Relaxed structures: TiAl(101) on Al-ended Ti2AlN(0001) (211 MAX structure)

The metal film is strained to fit the substrate, and the learned potential PET-MAD placed it. DFT then relaxed the substrate's upper half and the film's two nearest planes, with the rest of the film rigid.

The substrate's slab alone (28 Al, 28 N and 56 Ti atoms), relaxed in r2SCAN+rVV10:
112
Lattice="5.9419 5.1458 0 -8.9128 10.2916 0 0 0 31.5194" pbc="T T F"
Ti -0.002 1.717 5.5
Ti -1.487 4.29 5.5
Ti 1.484 4.29 5.5
Ti 4.455 4.29 5.5
Ti -5.944 6.863 5.5
Ti -2.973 6.863 5.5
Ti -0.002 6.863 5.5
Ti 2.969 6.863 5.5
Ti -7.429 9.436 5.5
Ti -4.458 9.436 5.5
Ti -1.487 9.436 5.5
Ti 1.484 9.436 5.5
Ti -5.944 12.009 5.5
Ti -2.973 12.009 5.5
N -0.002 0.002 6.629
N -1.488 2.575 6.629
N 1.483 2.575 6.629
N -2.973 5.148 6.629
N -0.002 5.148 6.629
N 2.969 5.148 6.629
N -4.459 7.721 6.629
N -1.488 7.721 6.629
N 1.483 7.721 6.629
N -5.944 10.294 6.629
N -2.973 10.293 6.629
N -0.002 10.293 6.629
N -4.459 12.866 6.629
N -1.488 12.866 6.629
Ti -2.973 3.432 7.791
Ti -0.002 3.432 7.791
Ti 2.969 3.432 7.791
Ti -4.458 6.005 7.791
Ti -1.487 6.005 7.791
Ti 1.484 6.005 7.791
Ti 4.455 6.005 7.791
Ti -5.944 8.578 7.791
Ti -2.973 8.578 7.791
Ti -0.002 8.578 7.791
Ti -7.429 11.151 7.791
Ti -4.458 11.151 7.791
Ti -1.487 11.151 7.791
Ti -2.973 13.723 7.791
Al 0 1.715 10.035
Al -1.485 4.288 10.035
Al 1.486 4.288 10.035
Al 4.456 4.288 10.035
Al -5.942 6.861 10.035
Al -2.971 6.861 10.035
Al 0 6.861 10.035
Al 2.971 6.861 10.035
Al -7.427 9.434 10.035
Al -4.456 9.434 10.035
Al -1.485 9.434 10.035
Al 1.486 9.434 10.035
Al -5.942 12.007 10.035
Al -2.971 12.007 10.035
Ti -2.971 3.43 12.27
Ti 0 3.43 12.27
Ti 2.971 3.431 12.27
Ti -4.456 6.003 12.27
Ti -1.485 6.003 12.27
Ti 1.486 6.003 12.27
Ti 4.456 6.003 12.27
Ti -5.942 8.576 12.27
Ti -2.971 8.576 12.27
Ti 0 8.576 12.27
Ti -7.427 11.149 12.27
Ti -4.456 11.149 12.27
Ti -1.485 11.149 12.27
Ti -2.971 13.722 12.27
N 0 0 13.432
N -1.485 2.573 13.432
N 1.486 2.573 13.432
N -2.971 5.146 13.432
N 0 5.146 13.432
N 2.971 5.146 13.432
N -4.456 7.719 13.432
N -1.485 7.719 13.432
N 1.486 7.719 13.432
N -5.942 10.292 13.432
N -2.971 10.292 13.432
N 0 10.292 13.432
N -4.456 12.865 13.432
N -1.485 12.865 13.432
Ti 0 1.715 14.613
Ti -1.485 4.288 14.613
Ti 1.485 4.288 14.613
Ti 4.456 4.288 14.613
Ti -5.942 6.861 14.613
Ti -2.971 6.861 14.613
Ti 0 6.861 14.613
Ti 2.971 6.861 14.613
Ti -7.427 9.434 14.613
Ti -4.456 9.434 14.613
Ti -1.485 9.434 14.613
Ti 1.486 9.434 14.613
Ti -5.942 12.007 14.613
Ti -2.971 12.007 14.613
Al -2.971 3.431 16.838
Al 0 3.431 16.838
Al 2.971 3.431 16.838
Al -4.456 6.004 16.838
Al -1.485 6.004 16.838
Al 1.486 6.004 16.838
Al 4.457 6.003 16.838
Al -5.942 8.576 16.838
Al -2.971 8.576 16.838
Al 0 8.576 16.838
Al -7.427 11.149 16.838
Al -4.456 11.149 16.838
Al -1.485 11.149 16.838
Al -2.971 13.722 16.838

The strained film alone (28 Al and 28 Ti atoms), relaxed in r2SCAN+rVV10:
56
Lattice="5.9419 5.1458 0 -8.9128 10.2916 0 0 0 31.5194" pbc="T T F"
Al 0.813 0.935 19.183
Al 1.237 3.875 19.183
Al -3.856 4.611 19.183
Al 1.661 6.816 19.183
Al -3.432 7.551 19.183
Al -3.007 10.492 19.183
Al -2.583 13.432 19.183
Ti -1.555 2.778 19.296
Ti 3.963 4.983 19.296
Ti -1.13 5.718 19.296
Ti -0.706 8.659 19.296
Ti -5.799 9.394 19.296
Ti -0.281 11.599 19.296
Ti -5.374 12.334 19.296
Ti 0.038 2.548 21.469
Al 2.797 3.651 21.467
Al -2.296 4.386 21.467
Ti 0.462 5.488 21.469
Ti -4.631 6.224 21.469
Al 3.222 6.592 21.467
Al -1.871 7.327 21.467
Al -6.964 8.062 21.467
Ti 0.886 8.429 21.469
Ti -4.207 9.164 21.469
Al -1.447 10.267 21.467
Al -6.54 11.002 21.467
Ti -3.782 12.104 21.469
Ti -3.358 15.045 21.469
Ti 1.64 2.317 23.723
Al -0.694 4.155 23.723
Ti 2.065 5.258 23.723
Ti -3.028 5.993 23.723
Al 4.823 6.36 23.723
Al -0.27 7.095 23.723
Al -5.363 7.83 23.723
Ti 2.489 8.198 23.723
Ti -2.604 8.933 23.723
Ti -7.697 9.668 23.723
Al 0.155 10.036 23.723
Al -4.938 10.771 23.723
Ti -2.18 11.873 23.723
Al -4.514 13.711 23.723
Al 0.53 0.976 26.031
Ti -1.805 2.814 26.031
Al 0.954 3.917 26.031
Ti 3.713 5.02 26.031
Ti -1.38 5.755 26.031
Al 1.378 6.857 26.031
Al -3.715 7.592 26.031
Ti -0.956 8.695 26.031
Ti -6.049 9.43 26.031
Al 1.803 9.798 26.031
Al -3.29 10.533 26.031
Ti -0.531 11.636 26.031
Ti -5.625 12.371 26.031
Al -2.866 13.473 26.031
